Relaxed point defects in Ga3Te11Mo4 (P321)

Each is one defect in a periodic cell, named by the atoms that it adds and removes. Nearby atoms may have rearranged, and its site needn't be the most stable one. Unless it was free, the lattice is the bulk crystal's, which may come from another functional.

One Ga vacancy (Ga17Mo24Te66, charge -1), relaxed in r2SCAN+rVV10:
107
Lattice="10.6064 6.1236 0 0 12.2472 0 0 0 23.3683" pbc="T T T"
Ga 2.336 4.022 1.109
Ga 9.379 8.133 1.137
Ga 5.905 10.159 1.126
Ga 5.858 14.254 1.086
Ga 5.866 6.095 1.218
Ga 9.411 12.222 1.218
Ga 2.287 8.094 1.397
Ga 9.425 16.234 1.414
Te 1.314 1.674 1.84
Te 4.349 12.196 1.831
Te 4.684 4.017 2.414
Te 8.239 10.168 2.434
Te 1.136 5.934 2.509
Te 8.208 6.121 2.489
Te 4.735 8.158 2.481
Te 8.104 14.17 2.502
Te 1.118 10.047 2.634
Te 1.762 1.019 6.29
Te 3.518 4.085 6.309
Te 7.068 4.084 6.299
Te 5.308 7.132 6.316
Te 1.771 7.156 6.305
Te 8.842 7.156 6.321
Te 3.532 10.208 6.293
Te 7.055 10.205 6.313
Te 10.602 10.202 6.299
Te 5.301 13.27 6.287
Te 8.845 13.255 6.312
Te 10.58 16.339 6.318
Mo 0.005 2.045 8.113
Mo 3.53 2.038 8.098
Mo 1.754 5.111 8.106
Mo 5.297 5.094 8.11
Mo 8.822 5.111 8.119
Mo 3.537 8.168 8.106
Mo 7.065 8.167 8.116
Mo 1.759 11.226 8.099
Mo 5.291 11.235 8.105
Mo 8.833 11.217 8.11
Mo 7.068 14.287 8.098
Mo 10.604 14.294 8.108
Te 3.522 4.08 9.903
Te 1.767 7.15 9.908
Te 5.299 7.139 9.91
Te 8.837 7.152 9.916
Te 3.528 10.209 9.904
Te 7.058 10.211 9.91
Te 10.603 10.209 9.913
Te 1.77 13.264 9.906
Te 5.3 13.274 9.903
Te 8.835 13.267 9.904
Te 7.063 16.322 9.911
Te 10.601 16.334 9.908
Te 1.775 5.097 13.449
Te 5.306 5.11 13.448
Te 0.004 8.167 13.443
Te 3.531 8.171 13.45
Te 7.077 8.17 13.449
Te 7.064 14.289 13.446
Te 8.846 17.35 13.449
Te 0.001 2.039 13.457
Te 1.775 11.236 13.453
Te 5.309 11.224 13.454
Te 8.844 11.233 13.452
Te 3.534 14.286 13.458
Mo 7.074 4.084 15.244
Mo 1.764 7.139 15.248
Mo 5.305 7.157 15.246
Mo 0.014 10.205 15.248
Mo 8.841 13.283 15.246
Mo 1.767 1.024 15.265
Mo 0.006 4.081 15.25
Mo 3.547 4.08 15.252
Mo 8.837 7.143 15.255
Mo 3.536 10.212 15.255
Mo 7.08 10.207 15.255
Mo 5.301 13.263 15.255
Te 1.778 5.094 17.05
Te 5.314 5.12 17.038
Te 3.523 8.165 17.045
Te 8.849 11.247 17.039
Te 7.061 14.292 17.049
Te 8.848 17.339 17.044
Te 3.538 2.043 17.067
Te 0.005 8.169 17.056
Te 7.071 8.168 17.063
Te 10.597 8.168 17.061
Te 1.771 11.229 17.068
Te 5.311 11.221 17.059
Te 4.742 4.148 20.816
Te 8.283 10.254 20.801
Te 8.274 6.107 20.927
Te 1.176 6.274 20.873
Te 4.692 8.186 20.922
Te 8.395 14.374 20.874
Te 1.28 2.021 21.024
Te 4.655 12.334 21.01
Te 1.346 10.486 21.514
Ga 5.989 14.377 22.039
Ga 2.379 4.201 22.06
Ga 9.425 8.214 22.083
Ga 5.94 10.241 22.073
Ga 9.439 12.275 22.145
Ga 5.904 6.156 22.152
Ga 2.399 8.171 22.344
Ga 9.427 16.379 22.358
Ga 2.528 12.546 22.928

One Ga vacancy (Ga17Mo24Te66, charge -2, atomic moments summing to 0.7 μB), relaxed in r2SCAN+rVV10:
107
Lattice="10.6064 6.1236 0 0 12.2472 0 0 0 23.3683" pbc="T T T"
Ga 2.355 4.093 1.193
Ga 5.89 6.147 1.2
Ga 2.33 8.134 1.203
Ga 9.437 8.186 1.203
Ga 5.92 10.236 1.205
Ga 9.425 12.254 1.205
Ga 5.906 14.297 1.181
Ga 9.409 16.299 1.196
Te 1.288 1.89 2.142
Te 4.538 12.273 2.144
Te 1.234 10.31 2.173
Te 4.729 4.098 2.449
Te 8.247 6.12 2.442
Te 4.705 8.19 2.444
Te 1.156 6.099 2.486
Te 8.273 10.221 2.481
Te 8.237 14.275 2.487
Te -0.001 4.082 6.289
Te 3.521 4.084 6.306
Te 7.069 4.082 6.29
Te 5.31 7.134 6.306
Te 1.775 7.157 6.307
Te 8.845 7.157 6.307
Te 3.534 10.208 6.286
Te 7.056 10.205 6.309
Te 1.767 13.266 6.287
Te 5.304 13.271 6.286
Te 8.844 13.254 6.306
Te 10.599 16.331 6.288
Mo 0.009 2.047 8.104
Mo 1.755 5.108 8.103
Mo 5.301 5.096 8.103
Mo 8.833 5.105 8.097
Mo 3.543 8.171 8.103
Mo 7.067 8.165 8.108
Mo 1.763 11.225 8.094
Mo 5.292 11.234 8.101
Mo 8.837 11.216 8.104
Mo 3.532 14.284 8.097
Mo 7.07 14.288 8.096
Mo 10.604 14.294 8.101
Te 3.528 4.08 9.901
Te 5.303 7.139 9.906
Te 8.842 7.146 9.903
Te 1.768 7.151 9.902
Te 3.531 10.21 9.904
Te 7.062 10.209 9.906
Te 10.605 10.206 9.91
Te 1.77 13.263 9.903
Te 5.303 13.273 9.903
Te 8.838 13.265 9.901
Te 7.072 16.327 9.902
Te 10.602 16.334 9.9
Te 1.772 5.096 13.449
Te 5.306 5.111 13.445
Te 0.001 8.166 13.442
Te 5.308 11.221 13.449
Te 3.532 14.284 13.448
Te 7.063 14.288 13.448
Te 3.529 8.17 13.452
Te 7.077 8.17 13.452
Te 10.603 8.162 13.452
Te 1.773 11.234 13.453
Te 8.841 11.232 13.454
Te 8.848 17.351 13.451
Mo 3.548 4.077 15.248
Mo 7.073 4.086 15.243
Mo 1.759 7.138 15.248
Mo 5.306 7.155 15.248
Mo 8.842 13.282 15.248
Mo 1.766 1.028 15.26
Mo 0.004 4.077 15.252
Mo 8.839 7.145 15.258
Mo 0.014 10.2 15.251
Mo 3.54 10.213 15.256
Mo 7.075 10.207 15.258
Mo 5.295 13.259 15.252
Te 1.78 5.09 17.045
Te 5.312 5.117 17.042
Te 3.521 8.164 17.046
Te 8.847 11.244 17.046
Te 7.056 14.291 17.041
Te 8.848 17.338 17.046
Te 3.537 2.041 17.068
Te 0.002 8.166 17.065
Te 7.071 8.167 17.066
Te 10.6 8.166 17.07
Te 1.771 11.233 17.064
Te 5.307 11.223 17.068
Te 8.263 14.273 20.843
Te 4.717 4.093 20.877
Te 1.157 6.123 20.851
Te 8.249 6.137 20.889
Te 4.719 8.182 20.896
Te 8.255 10.208 20.869
Te 1.287 1.89 21.177
Te 1.24 10.316 21.16
Te 4.536 12.266 21.166
Ga 2.35 4.095 22.132
Ga 5.893 6.141 22.136
Ga 2.337 8.142 22.143
Ga 9.44 8.186 22.144
Ga 5.913 10.235 22.145
Ga 9.425 12.25 22.132
Ga 5.908 14.289 22.122
Ga 9.415 16.308 22.136
Ga 2.354 12.237 23.335

One Mo vacancy (Ga18Mo23Te66, charge -2), relaxed in r2SCAN+rVV10:
107
Lattice="10.6064 6.1236 0 0 12.2472 0 0 0 23.3683" pbc="T T T"
Ga 5.881 6.119 1.235
Ga 2.354 8.163 1.234
Ga 5.899 10.22 1.246
Ga 9.429 12.248 1.232
Ga 5.888 14.3 1.247
Ga 9.443 16.333 1.234
Ga 2.356 4.074 1.253
Ga 9.449 8.162 1.251
Ga 2.368 12.256 1.273
Te 1.182 2.046 2.54
Te 4.716 4.088 2.517
Te 1.173 6.119 2.494
Te 8.244 6.114 2.481
Te 4.711 8.174 2.485
Te 1.193 10.203 2.503
Te 8.266 10.205 2.497
Te 4.729 12.25 2.526
Te 8.253 14.299 2.484
Te 7.083 4.089 6.29
Te 8.808 7.142 6.32
Te 1.771 7.169 6.329
Te 5.323 7.162 6.325
Te 3.541 10.168 6.274
Te 7.029 10.263 6.325
Te 1.725 13.108 6.314
Te 8.773 13.24 6.324
Te 10.553 16.272 6.309
Te 0.084 4.038 6.408
Te 3.63 4.053 6.483
Te 4.998 13.451 6.516
Mo 8.821 5.094 8.122
Mo 1.877 5.203 8.149
Mo 10.584 8.018 8.12
Mo 3.543 8.172 8.131
Mo 7.054 8.22 8.13
Mo 1.759 11.036 8.102
Mo 5.216 11.2 8.118
Mo 8.808 11.228 8.129
Mo 10.552 14.254 8.129
Mo 7.075 14.37 8.133
Mo 5.463 5.187 8.155
Te 1.816 13.173 9.803
Te 5.024 13.449 9.762
Te 0.072 4.03 9.85
Te 3.644 4.152 9.913
Te 8.813 7.136 9.927
Te 1.763 7.183 9.95
Te 3.53 10.189 9.949
Te 7.027 10.273 9.931
Te 8.777 13.247 9.936
Te 10.576 16.29 9.93
Te 5.325 7.197 9.955
Te 7.108 16.332 9.976
Te 0.006 2.036 13.392
Te 3.537 2.042 13.4
Te 1.783 5.097 13.39
Te 5.314 5.109 13.398
Te 0.004 8.164 13.402
Te 3.537 8.164 13.404
Te 7.08 8.167 13.403
Te 1.775 11.233 13.399
Te 5.311 11.228 13.401
Te 8.851 11.228 13.401
Te 7.067 14.287 13.4
Te 8.852 17.347 13.406
Mo 1.768 1.027 15.209
Mo 0.016 4.077 15.203
Mo 3.551 4.085 15.205
Mo 1.768 7.134 15.205
Mo 5.313 7.15 15.208
Mo 8.845 7.142 15.208
Mo 0.02 10.202 15.211
Mo 3.543 10.209 15.207
Mo 7.085 10.204 15.208
Mo 5.303 13.263 15.21
Mo 8.843 13.275 15.207
Mo 7.079 16.329 15.208
Te 3.54 2.044 17.012
Te 1.783 5.091 16.999
Te 5.318 5.114 17.001
Te 0.008 8.162 17.013
Te 3.53 8.163 16.997
Te 7.079 8.166 17.013
Te 10.601 8.166 17.003
Te 1.783 11.238 17.004
Te 5.317 11.217 17.002
Te 8.856 11.234 16.997
Te 7.064 14.288 17.002
Te 8.855 17.339 17.001
Te 1.196 2.041 20.924
Te 4.713 4.076 20.91
Te 1.182 6.126 20.912
Te 8.251 6.134 20.919
Te 4.725 8.168 20.916
Te 1.187 10.212 20.924
Te 8.251 10.197 20.92
Te 4.711 12.256 20.925
Te 8.257 14.29 20.913
Ga 2.366 4.088 22.191
Ga 5.891 6.122 22.176
Ga 2.361 8.164 22.176
Ga 9.442 8.166 22.19
Ga 5.898 10.212 22.186
Ga 9.431 12.25 22.173
Ga 2.363 12.256 22.208
Ga 5.896 14.294 22.185
Ga 9.436 16.334 22.176

One Mo vacancy (Ga18Mo23Te66, charge -1, atomic moments summing to 0.9 μB), loosely relaxed in r2SCAN+rVV10:
107
Lattice="10.6064 6.1236 0 0 12.2472 0 0 0 23.3683" pbc="T T T"
Ga 2.36 4.082 1.24
Ga 5.886 6.122 1.23
Ga 2.356 8.167 1.228
Ga 9.444 8.165 1.24
Ga 5.898 10.221 1.24
Ga 9.429 12.25 1.229
Ga 5.89 14.3 1.245
Ga 9.44 16.335 1.229
Ga 2.368 12.258 1.265
Te 1.182 2.053 2.517
Te 4.716 4.09 2.507
Te 1.176 6.121 2.486
Te 8.246 6.118 2.478
Te 4.712 8.175 2.48
Te 1.191 10.205 2.495
Te 8.264 10.206 2.49
Te 4.728 12.251 2.521
Te 8.253 14.3 2.482
Te 7.077 4.086 6.297
Te 8.792 7.138 6.325
Te 1.781 7.162 6.326
Te 5.315 7.164 6.321
Te 3.536 10.193 6.305
Te 7.041 10.254 6.319
Te 1.676 13.104 6.298
Te 8.794 13.231 6.328
Te 10.541 16.265 6.315
Te 0.07 4.039 6.394
Te 3.625 4.031 6.488
Te 5.055 13.438 6.496
Mo 8.813 5.09 8.128
Mo 10.563 8.037 8.125
Mo 3.542 8.173 8.137
Mo 7.036 8.214 8.137
Mo 1.722 11.07 8.112
Mo 5.262 11.231 8.13
Mo 8.812 11.216 8.133
Mo 10.575 14.245 8.136
Mo 7.091 14.358 8.139
Mo 1.857 5.183 8.151
Mo 5.445 5.189 8.155
Te 1.767 13.178 9.835
Te 5.076 13.441 9.779
Te 0.06 4.033 9.873
Te 3.639 4.134 9.911
Te 8.799 7.134 9.935
Te 3.526 10.209 9.942
Te 8.798 13.238 9.943
Te 10.562 16.282 9.938
Te 1.771 7.172 9.96
Te 5.316 7.193 9.969
Te 7.044 10.261 9.951
Te 7.098 16.33 9.977
Te 0.007 2.036 13.393
Te 1.784 5.097 13.395
Te 5.315 5.109 13.403
Te 0.006 8.164 13.403
Te 3.539 8.166 13.407
Te 7.08 8.167 13.403
Te 1.777 11.232 13.4
Te 5.315 11.229 13.401
Te 8.852 11.229 13.401
Te 3.54 14.289 13.403
Te 7.069 14.286 13.403
Te 8.854 17.346 13.407
Mo 1.771 1.026 15.206
Mo 0.015 4.078 15.2
Mo 3.553 4.084 15.205
Mo 1.77 7.136 15.204
Mo 8.846 7.143 15.205
Mo 5.315 7.151 15.207
Mo 0.022 10.202 15.208
Mo 3.546 10.211 15.204
Mo 7.088 10.205 15.205
Mo 5.306 13.264 15.208
Mo 8.846 13.275 15.204
Mo 7.081 16.33 15.205
Te 1.783 5.092 16.998
Te 5.32 5.114 17.001
Te 0.01 8.162 17.011
Te 3.533 8.165 16.997
Te 7.082 8.167 17.011
Te 10.604 8.166 16.999
Te 1.785 11.238 17.002
Te 5.32 11.217 17.002
Te 8.858 11.235 16.996
Te 3.542 14.291 17.012
Te 7.069 14.289 16.999
Te 8.857 17.341 16.999
Te 1.195 2.04 20.924
Te 4.715 4.077 20.913
Te 1.177 6.128 20.912
Te 8.25 6.132 20.918
Te 4.723 8.171 20.917
Te 1.187 10.212 20.92
Te 8.251 10.199 20.916
Te 4.71 12.256 20.925
Te 8.257 14.292 20.917
Ga 2.364 4.09 22.181
Ga 5.891 6.125 22.173
Ga 2.36 8.166 22.172
Ga 9.438 8.166 22.181
Ga 5.898 10.214 22.181
Ga 9.428 12.249 22.171
Ga 2.362 12.253 22.202
Ga 5.896 14.293 22.184
Ga 9.437 16.336 22.172

One Te vacancy (Ga18Mo24Te65, charge -2), loosely relaxed in r2SCAN+rVV10:
107
Lattice="10.6064 6.1236 0 0 12.2472 0 0 0 23.3683" pbc="T T T"
Ga 9.432 8.184 1.181
Ga 2.451 8.328 1.226
Ga 2.693 12.598 1.241
Ga 2.396 4.187 1.288
Ga 5.863 6.135 1.324
Ga 5.992 10.702 1.258
Ga 9.509 12.34 1.291
Ga 5.199 13.138 1.296
Ga 9.446 16.322 1.332
Te 4.76 3.951 2.416
Te 4.816 8.427 2.411
Te 8.354 10.237 2.446
Te 1.352 10.426 2.415
Te 8.133 14.266 2.434
Te 1.132 2.156 2.46
Te 8.259 6.161 2.499
Te 1.275 6.276 2.491
Te 0.001 4.081 6.278
Te 3.519 4.081 6.277
Te 5.307 7.131 6.28
Te 1.776 7.153 6.299
Te 8.847 7.156 6.292
Te 3.534 10.203 6.275
Te 7.057 10.203 6.291
Te 8.847 13.248 6.275
Te 1.772 13.251 6.288
Te 5.301 13.261 6.26
Te 7.069 16.327 6.26
Te 10.594 16.324 6.279
Mo 0.008 2.042 8.09
Mo 1.762 5.103 8.091
Mo 5.296 5.09 8.078
Mo 8.831 5.104 8.08
Mo 3.546 8.166 8.09
Mo 7.068 8.159 8.09
Mo 1.762 11.211 8.087
Mo 5.291 11.229 8.088
Mo 8.835 11.216 8.09
Mo 3.538 14.286 8.08
Mo 7.074 14.28 8.066
Mo 10.598 14.286 8.089
Te -0.001 4.08 9.892
Te 3.532 4.077 9.884
Te 1.768 7.147 9.888
Te 5.305 7.128 9.888
Te 8.841 7.142 9.886
Te 3.532 10.202 9.893
Te 7.062 10.201 9.888
Te 1.774 13.259 9.884
Te 5.307 13.271 9.88
Te 8.832 13.262 9.883
Te 7.068 16.319 9.873
Te 10.594 16.327 9.887
Te 0 2.032 13.443
Te 1.778 5.092 13.445
Te 5.312 5.1 13.447
Te 0.006 8.158 13.442
Te 3.536 8.156 13.447
Te 7.074 8.154 13.439
Te 1.776 11.225 13.444
Te 5.312 11.217 13.444
Te 8.849 11.226 13.439
Te 3.542 14.28 13.445
Te 7.069 14.283 13.445
Te 8.846 17.335 13.446
Mo 0.007 4.075 15.241
Mo 3.551 4.072 15.247
Mo 1.766 7.131 15.246
Mo 5.307 7.142 15.25
Mo 8.837 7.129 15.242
Mo 0.015 10.194 15.246
Mo 3.541 10.197 15.243
Mo 7.09 10.191 15.236
Mo 1.773 13.267 15.245
Mo 5.305 13.256 15.249
Mo 8.842 13.27 15.242
Mo 7.075 16.321 15.248
Te 1.778 5.084 17.045
Te 3.526 8.156 17.049
Te 10.596 8.156 17.041
Te 1.78 11.229 17.048
Te 5.323 11.202 17.034
Te 8.85 11.231 17.039
Te 8.851 17.331 17.045
Te 5.313 5.104 17.056
Te 0.003 8.156 17.059
Te 7.078 8.158 17.056
Te 3.54 14.281 17.059
Te 7.068 14.28 17.052
Te 4.628 12.182 20.731
Te 1.171 2.111 20.883
Te 8.222 6.108 20.945
Te 1.198 6.185 20.922
Te 4.753 8.13 20.927
Te 1.095 10.211 20.924
Te 8.276 10.232 20.902
Te 4.744 3.978 21.091
Te 8.139 14.268 21.099
Ga 9.423 8.176 22.128
Ga 2.33 4.128 22.22
Ga 2.383 8.228 22.163
Ga 5.879 10.258 22.177
Ga 2.341 12.279 22.168
Ga 9.468 12.25 22.225
Ga 5.879 6.108 22.256
Ga 9.393 16.322 22.264
Ga 5.743 14.055 22.404

One Te vacancy (Ga18Mo24Te65, charge -1, atomic moments summing to 0.6 μB), relaxed in r2SCAN+rVV10:
107
Lattice="10.6064 6.1236 0 0 12.2472 0 0 0 23.3683" pbc="T T T"
Ga 9.41 8.157 1.216
Ga 5.901 10.674 1.223
Ga 2.723 12.508 1.226
Ga 2.354 4.158 1.279
Ga 5.867 6.104 1.29
Ga 2.404 8.259 1.256
Ga 9.47 12.296 1.28
Ga 5.389 13.46 1.273
Ga 9.401 16.311 1.295
Te 4.734 3.895 2.411
Te 4.783 8.383 2.407
Te 8.281 10.228 2.444
Te 1.324 10.38 2.414
Te 8.051 14.221 2.421
Te 1.16 2.095 2.453
Te 8.234 6.121 2.517
Te 1.218 6.219 2.528
Te 0.002 4.082 6.298
Te 3.523 4.083 6.306
Te 7.071 4.081 6.293
Te 5.309 7.134 6.305
Te 1.779 7.156 6.32
Te 8.849 7.156 6.314
Te 3.537 10.205 6.298
Te 7.06 10.204 6.313
Te 1.774 13.254 6.31
Te 5.303 13.264 6.285
Te 8.849 13.253 6.304
Te 10.597 16.326 6.303
Mo 0.01 2.044 8.11
Mo 1.762 5.106 8.109
Mo 5.3 5.095 8.104
Mo 8.834 5.105 8.104
Mo 3.547 8.168 8.111
Mo 7.07 8.162 8.111
Mo 1.765 11.215 8.107
Mo 5.296 11.232 8.107
Mo 8.838 11.218 8.108
Mo 3.54 14.286 8.102
Mo 7.073 14.283 8.092
Mo 10.604 14.289 8.11
Te 0 4.082 9.912
Te 3.532 4.079 9.904
Te 1.771 7.148 9.909
Te 5.307 7.134 9.91
Te 8.843 7.145 9.907
Te 3.536 10.206 9.911
Te 7.066 10.205 9.908
Te 1.774 13.261 9.905
Te 5.307 13.272 9.903
Te 8.836 13.264 9.903
Te 7.071 16.323 9.9
Te 10.6 16.33 9.908
Te 0.003 2.034 13.433
Te 1.782 5.092 13.434
Te 5.314 5.1 13.435
Te 0.009 8.158 13.432
Te 3.538 8.156 13.433
Te 7.079 8.152 13.426
Te 1.777 11.225 13.432
Te 5.316 11.215 13.43
Te 8.853 11.226 13.428
Te 3.545 14.28 13.433
Te 7.073 14.283 13.434
Te 8.851 17.337 13.434
Mo 0.011 4.076 15.231
Mo 3.554 4.072 15.235
Mo 1.771 7.131 15.235
Mo 5.311 7.144 15.235
Mo 8.841 7.129 15.233
Mo 0.018 10.195 15.235
Mo 3.543 10.196 15.229
Mo 7.095 10.19 15.223
Mo 1.776 13.266 15.234
Mo 5.309 13.255 15.235
Mo 8.846 13.268 15.233
Mo 7.08 16.321 15.236
Te 1.783 5.083 17.032
Te 5.317 5.106 17.038
Te 0.008 8.156 17.045
Te 3.532 8.156 17.035
Te 7.081 8.158 17.042
Te 10.602 8.157 17.03
Te 1.784 11.228 17.034
Te 5.327 11.198 17.015
Te 8.853 11.229 17.028
Te 3.544 14.281 17.043
Te 7.069 14.279 17.037
Te 8.855 17.332 17.034
Te 4.667 12.238 20.68
Te 1.172 2.086 20.924
Te 8.226 6.121 20.935
Te 1.185 6.171 20.909
Te 8.262 10.225 20.928
Te 4.716 4.035 21.022
Te 4.726 8.168 20.965
Te 1.142 10.227 20.966
Te 8.192 14.278 21.029
Ga 5.856 10.316 22.13
Ga 2.426 12.289 22.14
Ga 2.33 4.133 22.214
Ga 5.882 6.119 22.227
Ga 2.352 8.192 22.199
Ga 9.415 8.166 22.163
Ga 9.463 12.255 22.216
Ga 9.399 16.335 22.23
Ga 5.787 14.138 22.278

One interstitial Ga atom (Ga19Mo24Te66, charge +3), loosely relaxed in r2SCAN+rVV10:
109
Lattice="10.6064 6.1236 0 0 12.2472 0 0 0 23.3683" pbc="T T T"
Ga 2.361 4.089 1.211
Ga 5.885 6.131 1.214
Ga 2.353 8.159 1.204
Ga 9.423 8.155 1.212
Ga 5.89 10.219 1.223
Ga 2.359 12.252 1.217
Ga 9.422 12.253 1.195
Ga 5.898 14.284 1.22
Ga 9.428 16.322 1.199
Te 1.185 10.203 2.449
Te 1.171 2.052 2.456
Te 4.725 4.083 2.459
Te 1.165 6.117 2.453
Te 8.242 6.105 2.455
Te 4.703 8.178 2.459
Te 8.262 10.206 2.452
Te 4.708 12.248 2.482
Te 8.254 14.291 2.461
Te 3.496 4.093 6.234
Te 5.305 7.113 6.229
Te 8.843 7.141 6.236
Te 1.756 7.169 6.231
Te 3.545 10.215 6.219
Te 7.048 10.192 6.229
Te 10.585 10.213 6.214
Te 1.785 13.261 6.231
Te 10.594 16.337 6.229
Te 5.339 13.303 6.321
Te 8.807 13.273 6.326
Te 7.063 16.292 6.314
Mo 0.007 2.045 8.022
Mo 1.734 5.12 8.042
Mo 3.542 8.168 8.021
Mo 7.062 8.153 8.039
Mo 1.765 11.222 8.035
Mo 3.497 2.085 8.057
Mo 5.237 5.102 8.056
Mo 0.025 8.212 8.056
Mo 5.313 11.193 8.054
Mo 8.809 11.163 8.051
Mo 8.876 17.36 8.057
Mo 7.072 14.292 8.176
Te 1.732 1.018 9.842
Te 0.004 4.048 9.846
Te 1.8 7.16 9.842
Te 5.278 7.166 9.844
Te 8.857 7.175 9.84
Te 3.519 10.179 9.839
Te 3.474 4.11 9.876
Te 7.058 4.28 9.876
Te 0.029 10.233 9.876
Te 7.057 10.158 9.873
Te 5.132 13.182 9.876
Te 9.012 13.158 9.867
Ga 7.087 14.287 11.206
Te 0.003 2.038 13.458
Te 3.521 2.036 13.458
Te 5.303 5.128 13.458
Te 8.862 5.116 13.456
Te 0.034 8.161 13.452
Te 3.537 8.164 13.456
Te 5.304 11.202 13.459
Te 8.864 11.208 13.456
Te 1.795 5.085 13.569
Te 7.076 8.179 13.566
Te 1.766 11.229 13.568
Te 7.073 14.285 13.853
Mo 1.768 1.116 15.3
Mo 3.649 4.021 15.308
Mo 7.081 4.274 15.317
Mo 5.232 7.116 15.295
Mo 8.917 7.104 15.295
Mo 1.783 7.219 15.292
Mo 3.611 10.156 15.293
Mo 10.548 10.151 15.293
Mo 7.09 10.306 15.304
Mo 5.138 13.163 15.323
Mo 9.013 13.178 15.316
Mo 10.537 16.272 15.3
Te 1.792 5.084 17.02
Te 7.076 8.172 17.036
Te 1.774 11.235 17.023
Te 7.069 14.288 16.979
Te 3.528 8.163 17.13
Te 10.597 8.164 17.133
Te 3.517 2.037 17.175
Te 5.308 5.144 17.157
Te 0.04 8.162 17.164
Te 5.304 11.186 17.155
Te 8.873 11.214 17.154
Te 8.872 17.36 17.15
Te 1.188 2.042 20.915
Te 4.708 4.072 20.916
Te 1.174 6.128 20.891
Te 8.238 6.133 20.913
Te 4.722 8.169 20.913
Te 1.176 10.202 20.894
Te 8.237 10.194 20.915
Te 4.707 12.257 20.919
Te 8.245 14.291 20.883
Ga 2.353 8.164 22.145
Ga 9.424 12.25 22.134
Ga 9.428 16.331 22.138
Ga 2.351 4.092 22.154
Ga 5.884 6.126 22.157
Ga 9.431 8.163 22.156
Ga 5.887 10.213 22.164
Ga 2.35 12.245 22.159
Ga 5.897 14.288 22.159

One interstitial Ga atom (Ga19Mo24Te66, charge -1), relaxed in r2SCAN+rVV10:
109
Lattice="10.6064 6.1236 0 0 12.2472 0 0 0 23.3683" pbc="T T T"
Ga 5.895 6.13 1.215
Ga 2.356 8.145 1.219
Ga 9.412 8.176 1.217
Ga 5.913 10.202 1.219
Ga 9.45 12.275 1.226
Ga 9.424 16.333 1.217
Ga 2.326 4.164 1.264
Ga 2.289 12.128 1.257
Ga 6.013 14.29 1.258
Te 1.158 2.024 2.475
Te 4.753 4.107 2.504
Te 8.245 6.119 2.474
Te 4.708 8.17 2.472
Te 1.135 10.115 2.539
Te 8.266 10.225 2.488
Te 4.699 12.233 2.466
Te 1.175 6.164 2.558
Te 8.321 14.326 2.559
Te -0.001 4.083 6.319
Te 3.522 4.087 6.331
Te 7.07 4.085 6.307
Te 5.308 7.131 6.328
Te 1.775 7.161 6.336
Te 8.843 7.155 6.336
Te 3.534 10.206 6.316
Te 7.054 10.207 6.338
Te 1.771 13.255 6.331
Te 5.312 13.282 6.338
Te 8.849 13.257 6.334
Te 10.588 16.329 6.337
Mo 0.01 2.048 8.128
Mo 3.528 2.044 8.129
Mo 1.755 5.109 8.127
Mo 5.309 5.096 8.126
Mo 8.818 5.103 8.129
Mo 3.546 8.172 8.128
Mo 7.061 8.161 8.132
Mo 1.768 11.217 8.128
Mo 5.285 11.226 8.129
Mo 8.841 11.222 8.129
Mo 7.087 14.306 8.127
Mo 10.599 14.289 8.134
Te -0.001 4.084 9.933
Te 3.53 4.087 9.926
Te 7.069 4.084 9.94
Te 1.771 7.15 9.931
Te 5.303 7.138 9.934
Te 8.84 7.148 9.928
Te 3.532 10.205 9.936
Te 7.062 10.208 9.927
Te 1.768 13.263 9.929
Te 5.307 13.276 9.922
Te 8.839 13.265 9.934
Te 10.598 16.331 9.932
Te 3.537 2.041 13.439
Te 1.774 5.1 13.439
Te 5.307 5.109 13.44
Te 0.003 8.166 13.426
Te 3.53 8.162 13.443
Te 7.072 8.161 13.437
Te 10.599 8.161 13.445
Te 1.769 11.229 13.446
Te 5.309 11.219 13.441
Te 8.841 11.233 13.448
Te 7.067 14.289 13.441
Te 8.843 17.345 13.438
Mo 1.771 1.033 15.243
Mo 0.01 4.083 15.239
Mo 3.546 4.079 15.243
Mo 1.752 7.14 15.243
Mo 8.827 7.134 15.247
Mo 5.31 7.152 15.245
Mo 0.003 10.19 15.244
Mo 3.543 10.203 15.242
Mo 7.073 10.191 15.246
Mo 5.295 13.259 15.243
Mo 8.853 13.29 15.24
Mo 7.078 16.332 15.24
Te 1.778 5.091 17.037
Te 5.312 5.114 17.042
Te 3.519 8.161 17.039
Te 10.593 8.164 17.038
Te 1.774 11.237 17.034
Te 5.312 11.214 17.042
Te 8.847 11.242 17.029
Te 7.057 14.289 17.033
Te 8.846 17.335 17.043
Te 3.537 2.042 17.05
Te 0.001 8.164 17.061
Te 7.071 8.161 17.06
Te 1.167 6.188 20.807
Te 1.118 10.106 20.824
Te 8.336 14.323 20.795
Te 1.168 2.02 20.893
Te 4.736 4.106 20.864
Te 8.24 6.131 20.895
Te 4.717 8.168 20.888
Te 8.253 10.218 20.877
Te 4.7 12.243 20.91
Ga 2.312 4.181 22.104
Ga 2.359 8.149 22.149
Ga 2.28 12.114 22.108
Ga 9.441 12.276 22.139
Ga 6.028 14.296 22.103
Ga 9.42 16.334 22.149
Ga 5.891 6.133 22.153
Ga 9.411 8.177 22.152
Ga 5.913 10.198 22.154
Ga 3.526 14.259 23.335
